Relaxed structures from a DFT study of an O vacancy near the interface of HfO2 on Si(001)

They can include metastable forms and reference structures, such as a clean host or a free molecule. Learned potentials proposed many of the starting structures, and made any amorphous part.

A periodic cell (H4Hf39O89Si104, charge +1, net moment 1 μB), relaxed in HSE06:
236
Lattice="10.8885 0 0 0 10.8885 0 -0.3885 -0.5417 31.6355" pbc="T T T"
O 1.331 9.348 0.173
O 1.202 4.126 0.27
Si 7.635 8.37 0.386
Si 0.17 10.484 0.414
Si 5.354 10.687 0.434
Si 2.42 3.062 0.544
Si -0.002 5.173 0.642
Si 5.841 4.961 0.729
Si 2.385 8.215 0.707
Si 7.445 3.166 0.755
Si 1.246 1.31 1.69
Si 9.325 9.473 1.688
Si 6.53 1.319 1.844
Si 9.314 4.021 1.918
Si 3.98 4.1 1.928
Si 6.696 6.786 1.899
Si 3.925 9.49 1.894
Si 1.137 6.732 1.974
Si 8.012 -0.032 3.111
Si 10.731 2.598 3.146
Si 2.553 0.01 3.186
Si 5.284 8.113 3.235
Si 10.621 8.142 3.197
Si 5.215 2.646 3.28
Si 2.59 5.433 3.274
Si 8.057 5.461 3.29
Si 9.355 1.296 4.537
Si 1.194 4.007 4.532
Si 1.154 9.511 4.516
Si 6.667 9.506 4.529
Si 3.876 1.309 4.634
Si 6.63 4.052 4.564
Si 3.912 6.795 4.626
Si 9.381 6.796 4.655
Si 5.292 -0.051 5.918
Si 10.697 -0.047 5.919
Si 8.004 2.679 5.9
Si 5.271 5.403 5.947
Si 10.759 5.391 5.925
Si 2.515 8.159 5.917
Si 7.986 8.158 5.945
Si 2.524 2.687 5.955
Si 1.159 1.32 7.285
Si 6.641 1.322 7.284
Si 3.902 4.046 7.311
Si 9.366 4.042 7.26
Si 1.202 6.765 7.303
Si 6.631 6.784 7.286
Si 3.907 9.492 7.268
Si 9.35 9.495 7.312
Si 2.547 -0.033 8.613
Si 10.707 2.692 8.64
Si 8.011 5.417 8.606
Si 5.25 8.125 8.635
Si 7.987 -0.034 8.669
Si 5.275 2.676 8.653
Si 2.555 5.412 8.681
Si 10.709 8.12 8.657
Si 3.882 1.312 9.999
Si 9.357 1.345 10.008
Si 1.175 4.036 10.025
Si 6.656 4.074 9.969
Si 9.35 6.746 10.014
Si 3.931 6.77 10.032
Si 1.209 9.492 9.982
Si 6.594 9.483 10.01
Si -0.135 -0.014 11.327
Si 8.012 2.742 11.339
Si 7.938 8.08 11.344
Si 5.22 -0.046 11.371
Si 2.536 2.666 11.381
Si 5.3 5.388 11.368
Si 10.717 5.4 11.395
Si 2.558 8.143 11.36
Si 6.572 1.42 12.617
Si 9.345 9.487 12.567
Si 3.928 4.022 12.711
Si 1.237 6.76 12.716
Si 1.189 1.316 12.783
Si 9.362 4.051 12.786
Si 6.618 6.723 12.792
Si 3.876 9.479 12.783
Si 7.981 0.035 13.793
Si 10.682 8.144 13.935
Si 5.258 2.688 14.121
Si 2.639 5.398 14.086
Si 5.213 8.074 14.13
Si 2.534 -0.036 14.184
Si -0.129 2.717 14.16
Si 7.989 5.365 14.187
Si 6.674 9.588 15.14
Si 9.236 1.307 15.286
Si 9.463 6.765 15.385
Si 1.107 9.41 15.412
Si 1.307 4.079 15.516
Si 3.949 1.3 15.56
Si 6.585 4.019 15.585
Si 3.916 6.71 15.621
Si 8.113 8.341 16.414
Si 1.974 7.606 16.632
Si 10.317 10.59 16.551
Si 5.548 -0.012 16.734
Si 0.324 5.862 16.69
Si 7.673 2.287 16.753
Si 2.912 2.959 16.904
Si 5.138 5.194 17.091
O 9.169 9.483 17.205
O 6.629 1.109 17.31
O 6.985 7.648 17.318
O 4.034 4.011 17.574
H 8.367 2.831 17.947
O 10.583 0.414 18.022
H 2.158 8.037 18.037
O 5.002 9.911 17.972
O -0.057 5.427 18.203
O 2.369 2.34 18.329
O 5.727 5.746 18.525
Hf 5.963 7.992 18.996
Hf 9.201 10.233 19.303
O 7.693 8.978 19.41
Hf 0.971 1.402 19.45
O 3.904 7.909 19.567
O 1.674 10.316 19.563
Hf 3.685 10.008 19.699
O 10.566 2.855 19.799
O 8.07 0.905 19.903
Hf 10.091 4.874 19.939
O 8.55 6.149 19.87
O 4.285 1.076 20.009
O 5.914 2.992 20.137
Hf 3.88 3.161 20.237
O 10.075 8.766 20.345
O 2.442 4.58 20.477
Hf 6.797 4.955 20.454
O 8.482 3.776 20.635
O 5.478 9.752 20.635
O 6.479 7.113 20.718
O 10.465 0.393 20.759
Hf 6.231 0.905 20.806
O 2.025 1.982 21.109
O 4.776 5.038 21.072
Hf 3.339 6.658 21.139
Hf 8.326 7.847 21.157
Hf 9.203 2.024 21.361
O 0.315 5.311 21.527
Hf 0.847 9.608 21.463
O 1.517 7.673 21.573
O 2.967 10.054 21.642
O 7.607 9.898 21.901
O 7.327 1.93 22.215
Hf 1.637 3.892 22.247
O 4.428 7.688 22.326
O 3.804 2.942 22.359
O 9.144 6.415 22.439
O 6.887 4.961 22.5
O -0.182 2.821 22.578
O 5.203 0.51 22.661
Hf 3.137 0.842 22.724
Hf 5.683 9.148 22.764
O 3.023 5.502 22.925
O 10.261 8.814 22.925
Hf 0.165 6.817 23.006
O 1.133 -0.067 23.154
Hf 4.986 4.568 23.23
O 7.399 7.972 23.244
O 9.232 0.752 23.403
Hf 8.605 9.735 23.73
O 0.885 5.078 24.032
Hf 7.845 6.01 24.026
Hf 0.13 1.463 24.077
Hf 6.776 1.5 24.125
O 5.902 3.236 24.385
O 1.662 7.772 24.352
O 6.671 10.372 24.42
O 3.271 -0.129 24.544
O 5.725 6.005 24.522
O 9.962 6.666 24.85
O 4.944 8.627 24.761
Hf 2.637 6.033 24.955
O 3.623 4.238 25.061
O 8.586 4.415 25.201
Hf 1.676 9.573 25.337
O 0.432 2.885 25.466
O 0.698 0.396 25.747
O 5.199 1.342 25.674
O 8.852 9.606 25.714
O 8.03 1.533 25.752
Hf 10.568 4.811 25.753
O 7.673 7.047 25.833
Hf 4.785 10.294 25.926
Hf 5.7 7.287 26.106
Hf 4.444 3.038 26.386
O 1.443 5.705 26.545
O 3.699 6.838 26.491
Hf 9.433 7.765 26.586
O 0.358 8.732 26.731
O 3.065 9.493 26.803
Hf 7.871 3.282 26.872
O 6.015 4.184 26.891
O 6.228 9.191 27.05
Hf 8.059 -0.143 27.335
Hf 0.564 1.83 27.333
O 2.58 2.686 27.338
O 9.878 3.385 27.29
O 9.927 5.984 27.503
O 9.868 0.512 27.853
O 4.527 0.285 27.974
O 7.155 1.683 28.033
Hf 2.416 6.681 28.149
O 6.161 6.724 28.11
O 8.944 8.916 28.218
O 1.474 0.224 28.519
O 7.902 4.298 28.731
O 3.747 5.264 28.658
Hf -0.044 9.742 28.711
O 4.8 2.937 28.756
Hf 5.917 4.875 28.892
Hf 3.148 9.935 28.863
Hf 10.166 4.618 29.012
O 1.655 8.473 28.999
O 0.592 2.972 29.059
O 6.958 -0.471 29.187
Hf 2.569 3.609 29.158
O 1.276 5.359 29.172
O 4.346 8.369 29.194
Hf 6.341 8.463 29.198
Hf 5.686 1.15 29.286
O 7.475 7.349 30.491
O 10.249 10.269 30.528
O 4.428 -0.084 30.628
O 2.802 2.424 30.747
O 5.409 4.834 30.797
H 7.253 2.285 30.904
O 9.828 5.11 30.89
H 2.651 7.001 31.185
O 6.071 8.994 31.566

A periodic cell (H4Hf39O89Si104), relaxed in HSE06:
236
Lattice="10.8885 0 0 0 10.8885 0 -0.3885 -0.5417 31.6355" pbc="T T T"
O 1.338 9.359 0.188
O 1.194 4.136 0.302
Si 7.642 8.394 0.402
Si 0.17 10.489 0.408
Si 5.371 10.719 0.448
Si 2.414 3.073 0.558
Si 5.844 4.974 0.74
Si 10.877 5.187 0.65
Si 2.395 8.228 0.715
Si 7.451 3.181 0.773
Si 1.24 1.318 1.694
Si 9.333 9.487 1.704
Si 6.539 1.338 1.869
Si 9.312 4.037 1.938
Si 3.982 4.11 1.938
Si 6.7 6.802 1.909
Si 3.934 9.51 1.897
Si 1.139 6.746 1.978
Si 8.02 -0.018 3.125
Si 2.553 0.02 3.19
Si 10.73 2.608 3.155
Si 5.284 8.127 3.241
Si 10.627 8.153 3.208
Si 5.217 2.661 3.296
Si 2.589 5.444 3.279
Si 8.054 5.477 3.304
Si 9.358 1.308 4.55
Si 1.194 4.017 4.537
Si 1.157 9.522 4.526
Si 6.669 9.517 4.537
Si 3.874 1.319 4.64
Si 6.63 4.066 4.579
Si 3.912 6.807 4.631
Si 9.383 6.808 4.665
Si 5.291 -0.042 5.924
Si 10.699 -0.038 5.928
Si 8.003 2.689 5.91
Si 10.759 5.399 5.932
Si 2.516 8.168 5.925
Si 2.523 2.697 5.961
Si 5.268 5.415 5.956
Si 7.986 8.169 5.953
Si 1.16 1.33 7.292
Si 6.639 1.33 7.291
Si 3.9 4.055 7.317
Si 9.366 4.051 7.268
Si 1.201 6.773 7.31
Si 6.63 6.794 7.293
Si 3.908 9.5 7.275
Si 9.349 9.505 7.32
Si 2.546 -0.026 8.618
Si 10.706 2.699 8.646
Si 8.009 5.425 8.612
Si 5.249 8.133 8.643
Si 7.984 -0.027 8.676
Si 5.272 2.684 8.658
Si 2.553 5.418 8.687
Si 10.706 8.126 8.662
Si 3.881 1.318 10.004
Si 9.356 1.35 10.012
Si 1.173 4.041 10.031
Si 6.653 4.08 9.973
Si 3.929 6.775 10.037
Si 9.347 6.752 10.019
Si 1.207 9.499 9.985
Si 6.593 9.489 10.017
Si -0.139 -0.012 11.332
Si 8.009 2.747 11.34
Si 5.216 -0.041 11.376
Si 2.534 2.67 11.386
Si 5.297 5.393 11.372
Si 10.712 5.405 11.399
Si 2.553 8.148 11.36
Si 7.935 8.084 11.352
Si 6.572 1.423 12.617
Si 9.343 9.489 12.576
Si 3.926 4.026 12.714
Si 1.231 6.767 12.716
Si 1.185 1.317 12.786
Si 9.355 4.054 12.787
Si 6.614 6.726 12.799
Si 3.87 9.48 12.784
Si 7.974 0.036 13.797
Si 10.676 8.142 13.946
Si 5.259 2.69 14.119
Si 2.632 5.406 14.08
Si 5.206 8.076 14.132
Si 2.529 -0.039 14.186
Si -0.136 2.719 14.157
Si 7.985 5.367 14.194
Si 6.667 9.587 15.144
Si 9.232 1.308 15.285
Si 9.457 6.763 15.399
Si 1.102 9.408 15.421
Si 3.953 1.298 15.548
Si 1.299 4.088 15.5
Si 6.58 4.021 15.589
Si 3.908 6.71 15.621
Si 8.098 8.338 16.425
Si 1.968 7.601 16.639
Si 10.305 10.587 16.554
Si 5.542 -0.016 16.741
Si 0.317 5.853 16.707
Si 7.671 2.288 16.755
Si 2.897 2.954 16.87
Si 5.125 5.192 17.095
O 9.157 9.48 17.196
O 6.628 1.109 17.299
O 6.968 7.65 17.324
O 4.014 4.007 17.536
H 8.367 2.828 17.949
O 10.564 0.413 18.015
H 2.17 8.03 18.04
O 4.997 9.906 17.965
O 2.313 2.307 18.247
O -0.055 5.405 18.212
O 5.707 5.742 18.524
Hf 5.959 7.992 19.025
Hf 9.201 10.238 19.311
Hf 0.977 1.398 19.442
O 7.694 8.978 19.416
O 1.669 10.305 19.533
O 3.902 7.909 19.573
Hf 3.677 10.023 19.716
O 10.559 2.835 19.797
O 8.072 0.902 19.914
O 8.565 6.14 19.875
O 4.319 1.08 19.955
Hf 10.104 4.85 19.972
O 5.936 3.002 20.149
Hf 3.899 3.168 20.286
O 10.081 8.758 20.32
O 2.466 4.575 20.488
Hf 6.82 4.946 20.483
O 5.475 9.747 20.644
O 8.493 3.771 20.674
O 6.496 7.106 20.727
O 10.481 0.38 20.761
Hf 6.235 0.903 20.817
O 2.065 1.977 21.06
O 4.794 5.045 21.096
Hf 3.333 6.646 21.144
Hf 8.35 7.847 21.168
Hf 9.222 2.003 21.41
O 0.333 5.296 21.541
Hf 0.849 9.598 21.466
O 1.516 7.664 21.57
O 2.936 10.082 21.63
O 7.596 9.916 21.901
O 7.329 1.932 22.237
Hf 1.664 3.832 22.309
O 4.423 7.699 22.325
O 3.842 2.936 22.366
O 9.135 6.382 22.433
O 6.888 4.95 22.526
O -0.21 2.87 22.579
O 5.204 0.533 22.668
Hf 3.084 0.875 22.765
Hf 5.686 9.152 22.773
O 3.032 5.509 22.942
O 10.207 8.769 22.87
Hf 0.161 6.792 22.991
O 1.12 -0.193 23.234
Hf 4.983 4.583 23.247
O 7.405 7.98 23.237
O 9.318 0.75 23.333
Hf 8.629 9.793 23.703
Hf 7.844 6.03 24.027
Hf 0.26 1.527 24.069
Hf 6.71 1.506 24.113
O 0.885 5.082 24.055
O 1.639 7.772 24.346
O 5.883 3.257 24.435
O 6.672 10.375 24.427
O 3.303 -0.2 24.525
O 5.729 6.012 24.534
O 9.95 6.667 24.843
O 4.963 8.609 24.775
Hf 2.621 6.053 24.956
O 3.617 4.268 25.074
O 8.571 4.428 25.212
Hf 1.67 9.605 25.281
O 0.429 2.915 25.506
O 5.137 1.339 25.655
O 7.985 1.53 25.736
O 8.862 9.62 25.698
O 0.757 0.437 25.776
Hf 10.549 4.82 25.759
O 7.668 7.057 25.846
Hf 4.784 10.282 25.925
Hf 5.697 7.277 26.119
Hf 4.419 3.046 26.375
O 3.686 6.844 26.506
O 1.424 5.716 26.552
Hf 9.434 7.784 26.566
O 0.355 8.753 26.729
O 3.06 9.501 26.8
Hf 7.846 3.286 26.851
O 5.987 4.19 26.907
O 6.237 9.193 27.062
Hf 8.05 -0.132 27.31
Hf 0.547 1.842 27.335
O 9.842 3.386 27.304
O 2.571 2.701 27.357
O 9.916 5.997 27.508
O 9.86 0.513 27.844
O 4.528 0.296 27.972
O 7.147 1.693 28.023
Hf 2.378 6.673 28.139
O 6.148 6.729 28.13
O 8.933 8.919 28.208
O 1.465 0.232 28.547
O 7.881 4.308 28.736
O 3.722 5.278 28.682
Hf -0.047 9.745 28.689
O 4.79 2.948 28.79
Hf 3.141 9.936 28.828
Hf 5.898 4.877 28.898
Hf 10.131 4.623 29.009
O 1.657 8.469 28.996
O 0.57 2.985 29.072
O 6.97 -0.453 29.19
Hf 2.548 3.62 29.168
O 1.248 5.364 29.185
O 4.385 8.432 29.248
Hf 6.368 8.481 29.191
Hf 5.681 1.158 29.281
O 7.492 7.376 30.512
O 10.242 10.254 30.525
O 4.458 -0.028 30.663
O 2.785 2.437 30.763
O 5.407 4.853 30.816
H 7.276 2.298 30.93
O 9.81 5.108 30.902
H 2.66 7.011 31.196
O 6.094 9.027 31.608

A periodic cell (H8Hf78O179Si208, charge +2), relaxed in HSE06:
473
Lattice="10.8885 10.8885 0 -10.8885 10.8885 0 -0.3885 -0.5417 31.6355" pbc="T T T"
O 1.331 9.351 0.187
O 1.337 20.239 0.162
O 1.198 4.137 0.294
O 1.203 15.014 0.261
Si -3.245 8.38 0.397
Si 7.636 8.373 0.387
Si 0.176 10.492 0.435
Si -5.517 10.707 0.436
Si 5.354 10.683 0.44
Si 0.17 21.368 0.402
Si 2.418 13.95 0.544
Si 2.415 3.069 0.56
Si -0.004 16.062 0.625
Si -0.006 5.18 0.68
Si 2.385 8.217 0.72
Si -5.035 15.845 0.727
Si 5.829 15.858 0.733
Si 2.394 19.108 0.696
Si -3.437 14.053 0.762
Si 7.437 14.067 0.751
Si 1.24 1.308 1.683
Si -1.558 9.48 1.701
Si 9.327 9.477 1.685
Si 1.251 12.204 1.701
Si 6.528 12.215 1.84
Si -1.583 4.018 1.932
Si 3.984 4.103 1.93
Si -4.191 6.791 1.899
Si 6.7 6.786 1.897
Si -6.957 9.499 1.88
Si 3.926 9.491 1.902
Si -4.351 12.214 1.859
Si -1.569 14.916 1.917
Si 3.974 14.987 1.931
Si 1.142 6.74 1.995
Si 1.138 17.625 1.956
Si -2.871 10.863 3.125
Si 8.013 10.862 3.109
Si -0.157 2.596 3.15
Si -5.604 8.122 3.233
Si 5.29 8.113 3.239
Si -0.263 8.152 3.213
Si -8.334 10.901 3.181
Si 2.557 10.903 3.197
Si -0.154 13.496 3.153
Si -0.262 19.034 3.193
Si 2.599 5.435 3.284
Si -2.837 5.466 3.297
Si -5.667 13.544 3.289
Si 5.215 13.539 3.284
Si 2.585 16.328 3.271
Si -2.828 16.354 3.292
Si 1.196 4.009 4.531
Si -4.222 9.51 4.532
Si 1.157 9.52 4.526
Si 6.671 9.51 4.527
Si -1.528 12.192 4.543
Si 9.355 12.185 4.539
Si 1.196 14.905 4.534
Si 1.156 20.405 4.512
Si 3.918 6.8 4.634
Si -7.014 12.203 4.632
Si 3.879 12.205 4.641
Si -4.252 14.949 4.57
Si 6.628 14.945 4.569
Si 3.911 17.691 4.622
Si -1.509 6.8 4.66
Si -1.503 17.691 4.654
Si -0.127 5.394 5.926
Si 2.52 8.166 5.923
Si 7.989 8.165 5.947
Si -5.596 10.843 5.92
Si -0.187 10.85 5.928
Si 5.297 10.841 5.921
Si 10.7 10.843 5.921
Si -2.881 13.575 5.907
Si 8.005 13.572 5.902
Si -0.128 16.286 5.93
Si 5.269 16.298 5.948
Si 2.516 19.055 5.918
Si 2.524 2.691 5.959
Si 5.277 5.409 5.955
Si -2.905 8.165 5.951
Si 2.525 13.585 5.96
Si 1.159 1.325 7.287
Si -1.52 4.047 7.26
Si 3.903 4.052 7.311
Si -4.26 6.79 7.287
Si 1.203 6.77 7.301
Si 6.635 6.792 7.289
Si -6.981 9.498 7.269
Si -1.538 9.502 7.313
Si 3.912 9.498 7.271
Si 9.352 9.501 7.314
Si -4.248 12.218 7.283
Si 1.162 12.219 7.289
Si 6.643 12.216 7.284
Si -1.52 14.938 7.265
Si 3.902 14.944 7.312
Si 1.204 17.661 7.304
Si -0.181 2.698 8.643
Si -2.875 5.424 8.607
Si -5.638 8.132 8.64
Si 5.254 8.132 8.641
Si -8.341 10.86 8.619
Si 2.551 10.863 8.615
Si -0.18 13.589 8.647
Si -2.875 16.314 8.613
Si 2.557 5.418 8.682
Si -0.178 8.126 8.656
Si -2.901 10.863 8.671
Si 7.99 10.862 8.672
Si -5.613 13.572 8.655
Si 5.276 13.572 8.653
Si 2.556 16.309 8.685
Si -0.177 19.015 8.661
Si -1.531 1.353 10.009
Si 1.177 4.044 10.023
Si -4.232 4.081 9.966
Si -6.958 6.778 10.035
Si -1.536 6.754 10.011
Si 3.931 6.777 10.032
Si -9.68 9.499 9.987
Si -4.292 9.491 10.01
Si 1.21 9.499 9.978
Si 6.597 9.492 10.011
Si -7.005 12.209 10
Si -1.532 12.24 10.009
Si 3.885 12.21 9.998
Si 1.176 14.933 10.027
Si -4.234 14.97 9.97
Si -1.536 17.643 10.017
Si -0.137 -0.005 11.331
Si -2.878 2.751 11.341
Si -2.946 8.089 11.344
Si 7.941 8.09 11.348
Si -0.136 10.877 11.326
Si -2.877 13.639 11.342
Si 2.537 2.676 11.383
Si -5.586 5.396 11.369
Si -0.17 5.41 11.395
Si 5.298 5.396 11.373
Si -8.33 8.149 11.367
Si 2.559 8.152 11.359
Si -5.665 10.852 11.373
Si 5.222 10.853 11.372
Si 2.538 13.562 11.383
Si -0.17 16.297 11.401
Si -1.539 9.49 12.571
Si 9.344 9.498 12.572
Si -4.313 12.316 12.618
Si 6.572 12.317 12.617
Si 3.927 4.03 12.713
Si 1.239 6.769 12.713
Si 3.933 14.916 12.705
Si 1.238 17.652 12.722
Si 1.188 1.328 12.783
Si -1.527 4.061 12.782
Si -4.265 6.731 12.789
Si 6.618 6.733 12.791
Si -7.01 9.489 12.782
Si 3.876 9.489 12.78
Si 1.187 12.21 12.778
Si -1.527 14.946 12.787
Si -2.903 10.931 13.794
Si 7.977 10.934 13.8
Si -0.202 8.148 13.94
Si -0.204 19.047 13.934
Si 2.637 5.41 14.088
Si -5.669 8.084 14.126
Si 5.215 8.088 14.131
Si -5.628 13.585 14.122
Si 5.259 13.586 14.121
Si 2.644 16.284 14.089
Si -0.132 2.73 14.161
Si -2.894 5.375 14.189
Si -8.349 10.866 14.183
Si 2.53 10.859 14.182
Si -0.131 13.606 14.16
Si -2.901 16.263 14.187
Si -4.213 9.598 15.138
Si 6.664 9.603 15.149
Si -1.655 1.324 15.287
Si -1.653 12.203 15.291
Si -1.42 6.769 15.39
Si -9.776 9.427 15.407
Si 1.106 9.422 15.415
Si -1.436 17.673 15.375
Si 1.296 4.102 15.515
Si 3.943 12.198 15.55
Si 1.305 14.964 15.515
Si -4.3 4.029 15.579
Si -6.967 6.718 15.613
Si 3.916 6.725 15.619
Si -6.934 12.2 15.558
Si -4.304 14.919 15.584
Si -2.777 8.345 16.412
Si 8.109 8.363 16.422
Si 10.323 10.608 16.546
Si 1.976 7.621 16.637
Si -0.577 10.594 16.563
Si 1.982 18.51 16.62
Si 0.32 5.874 16.72
Si -5.337 10.88 16.734
Si 5.535 10.897 16.738
Si 0.328 16.769 16.651
Si -3.219 13.184 16.753
Si 7.67 13.187 16.758
Si 2.908 2.982 16.885
Si 2.914 13.847 16.913
Si 5.138 5.212 17.091
Si 5.136 16.085 17.084
O -1.721 9.482 17.217
O 9.175 9.5 17.198
O -3.905 7.63 17.3
O 6.984 7.684 17.338
O -4.257 12.003 17.313
O 6.614 12.019 17.313
O 4.028 4.032 17.575
O 4.034 14.904 17.564
H -2.519 13.729 17.942
O -0.293 0.429 18.014
H -2.53 2.84 17.956
H 2.177 8.069 18.035
O -5.875 9.896 17.958
O 4.968 9.96 17.99
O -0.304 11.295 18.039
H 2.162 18.923 18.03
O -0.058 5.446 18.235
O -0.049 16.327 18.164
O 2.341 2.364 18.292
O 2.417 13.213 18.358
O -5.173 5.741 18.524
O 5.734 5.773 18.518
Hf -4.939 7.989 18.967
Hf 5.977 8.012 19.031
Hf -1.691 10.215 19.324
Hf 9.229 10.245 19.294
Hf 0.987 1.419 19.448
O -3.195 8.951 19.395
O 7.712 9.002 19.42
Hf 0.975 12.289 19.455
O -6.984 7.928 19.562
O 3.895 7.891 19.586
O -9.206 10.33 19.554
O 1.668 10.326 19.599
Hf -7.197 10.037 19.702
Hf 3.667 9.962 19.706
O -0.326 2.853 19.805
O -0.296 13.771 19.8
O -2.331 17.079 19.837
O -2.352 6.12 19.897
O -2.817 11.791 19.886
O 8.078 11.784 19.905
O -6.584 11.994 19.913
Hf -0.808 15.803 19.886
Hf -0.789 4.858 19.974
O -4.945 13.926 20.03
O 5.89 13.837 20.138
O 4.234 11.924 20.185
Hf -6.991 14.096 20.187
Hf 3.869 14.025 20.257
O -0.782 19.661 20.315
O -0.832 8.774 20.425
Hf -4.091 15.878 20.422
O 2.449 4.605 20.5
Hf -4.1 4.924 20.457
O 2.453 15.487 20.459
O 5.474 9.712 20.622
O -5.395 9.792 20.628
O -2.397 14.689 20.572
O -2.417 3.76 20.65
O -4.45 7.094 20.695
O 6.51 7.145 20.741
O -0.4 0.398 20.775
O -0.437 11.298 20.755
Hf 6.256 11.737 20.829
Hf -4.677 11.872 20.751
O 4.794 5.077 21.038
O 2.078 2.016 21.058
Hf -2.616 7.818 21.145
O 2.012 12.916 21.114
O 4.775 15.885 21.096
Hf 3.358 17.569 21.133
Hf 3.312 6.621 21.155
Hf -2.516 18.766 21.167
Hf -1.686 12.948 21.299
Hf -1.686 2.009 21.392
Hf -10.017 9.624 21.47
Hf 0.819 9.631 21.515
O 0.307 16.224 21.481
O 0.299 5.305 21.575
O 1.496 7.684 21.605
O -7.92 10.11 21.636
O 1.536 18.568 21.567
O 2.952 9.981 21.671
O -3.242 9.822 21.901
O 7.594 9.915 21.903
O -3.55 12.872 22.146
O 7.305 12.795 22.227
O -6.844 13.792 22.223
Hf 1.599 14.843 22.183
Hf 1.635 3.84 22.29
O 4.427 7.646 22.337
O -6.466 7.715 22.328
O 3.721 13.818 22.442
O -1.741 17.278 22.415
O -3.992 4.968 22.507
O -1.73 6.498 22.481
O -3.983 15.865 22.463
O -0.242 2.843 22.574
O -5.62 11.415 22.637
O -0.15 13.647 22.617
O 5.221 11.318 22.679
Hf 3.207 11.667 22.655
Hf -7.69 11.803 22.745
Hf 5.699 9.082 22.768
Hf -5.217 9.183 22.753
O 3.035 5.438 22.949
O 3.02 16.397 22.908
O -0.688 19.665 22.857
Hf 0.19 6.817 23.046
Hf 0.157 17.721 22.995
O -0.498 8.916 23.075
O 1.149 11.111 23.056
O 7.428 7.976 23.249
Hf -5.852 15.419 23.217
Hf 4.984 15.448 23.246
O -3.535 7.947 23.266
O -9.787 10.688 23.255
O -1.822 11.602 23.421
O 9.241 11.66 23.415
O 2.034 2.299 23.674
Hf 8.62 9.77 23.73
Hf -2.319 9.635 23.765
Hf -3.047 6 24.049
O 0.883 15.952 23.989
Hf -3.034 16.896 24.01
Hf 0.216 1.507 24.103
O 0.875 5.083 24.085
Hf -0.091 12.271 24.126
Hf -4.052 12.372 24.065
Hf 6.809 12.383 24.16
O -4.83 14.138 24.338
O 1.642 18.652 24.338
O 1.71 7.744 24.394
O -4.225 10.353 24.427
O 5.898 14.114 24.386
O -5.171 5.986 24.539
O 5.757 6.009 24.507
O 6.693 10.374 24.451
O -7.549 10.69 24.494
O 3.228 10.763 24.529
O -5.926 8.606 24.771
O 4.95 8.628 24.751
O -0.917 17.541 24.831
O -0.93 6.684 24.887
Hf 2.635 16.934 24.934
Hf 2.655 5.97 24.984
O 3.729 4.236 25.104
O 3.611 15.123 25.056
O -2.279 15.293 25.167
O -2.318 4.432 25.251
Hf -9.199 9.613 25.273
Hf 1.678 9.512 25.405
O 0.462 13.726 25.401
O 0.275 2.881 25.564
O -5.678 12.251 25.616
O -2.035 9.603 25.745
O 8.876 9.609 25.71
O 0.638 11.22 25.717
O 5.195 12.226 25.672
O -2.793 12.407 25.737
Hf -0.312 15.674 25.719
Hf -0.337 4.827 25.807
O -3.226 7.051 25.848
O -10.13 11.316 25.796
O 8.03 12.432 25.788
O -3.2 17.932 25.828
Hf -6.072 10.301 25.904
Hf 4.786 10.29 25.912
Hf -5.202 7.285 26.12
Hf 5.714 7.276 26.096
Hf -6.465 13.877 26.445
Hf 4.445 13.93 26.383
O -7.212 6.841 26.485
O 3.714 6.831 26.499
O 1.436 16.567 26.51
O 1.462 5.676 26.588
Hf -1.476 7.761 26.627
Hf -1.432 18.649 26.569
O 0.372 19.617 26.711
O 0.359 8.7 26.775
O -7.807 9.52 26.78
O 3.08 9.473 26.819
Hf -3.026 14.162 26.823
Hf -3.026 3.295 26.927
O -4.889 4.192 26.901
O -4.881 15.047 26.893
O 6.224 9.188 27.042
O -4.647 9.198 27.061
O -0.996 14.25 27.237
Hf 8.055 10.735 27.331
Hf -2.823 10.757 27.349
Hf 0.578 12.698 27.318
O 2.573 13.563 27.323
Hf 0.526 1.836 27.382
O 2.556 2.695 27.366
O -1.051 3.413 27.397
O -0.962 6.001 27.548
O -0.952 16.852 27.477
O -1.03 0.501 27.866
O -1.01 11.397 27.871
O -6.356 11.214 27.951
O 4.526 11.167 27.974
O -3.747 12.577 27.997
O -4.748 6.738 28.128
O 6.176 6.715 28.099
O 7.152 12.569 28.055
Hf 2.369 17.544 28.119
Hf 2.444 6.691 28.169
O 8.944 8.901 28.205
O -1.945 8.922 28.253
O 1.485 11.104 28.493
O -9.423 11.11 28.557
O 3.716 16.147 28.64
O 3.758 5.274 28.688
Hf -0.041 9.743 28.739
O -2.966 15.171 28.696
Hf -0.036 20.613 28.701
O -3.038 4.318 28.774
Hf -7.736 9.936 28.809
O -6.097 13.833 28.764
O 4.782 13.819 28.759
Hf -5.002 4.889 28.906
Hf 3.161 9.933 28.891
Hf -4.958 15.756 28.881
O -9.22 8.457 28.973
O 1.666 8.484 29.028
O 0.58 13.832 29.037
Hf -0.748 15.478 28.982
O 0.595 2.991 29.107
Hf -0.702 4.646 29.067
Hf 2.566 3.623 29.183
O 1.284 5.383 29.21
O -6.508 8.428 29.235
O 4.348 8.351 29.184
Hf -4.527 8.48 29.209
Hf 6.349 8.452 29.19
O -3.917 10.44 29.196
O 6.951 10.407 29.183
Hf 2.557 14.484 29.151
O 1.252 16.221 29.152
Hf -5.201 12.044 29.289
Hf 5.681 12.037 29.287
O -3.401 7.357 30.504
O 7.479 7.35 30.491
O 10.236 10.246 30.516
O -0.626 10.29 30.549
O 4.417 10.789 30.629
O -6.424 10.851 30.64
O 2.795 13.302 30.744
O -5.53 4.849 30.806
O -8.082 13.33 30.767
O -5.439 15.714 30.792
O -1.074 5.13 30.937
H -3.63 13.176 30.909
H 7.245 13.187 30.901
O -1.066 15.975 30.866
H 2.651 7.005 31.198
H 2.655 17.895 31.171
O -4.795 9.015 31.578
O 6.069 8.992 31.568
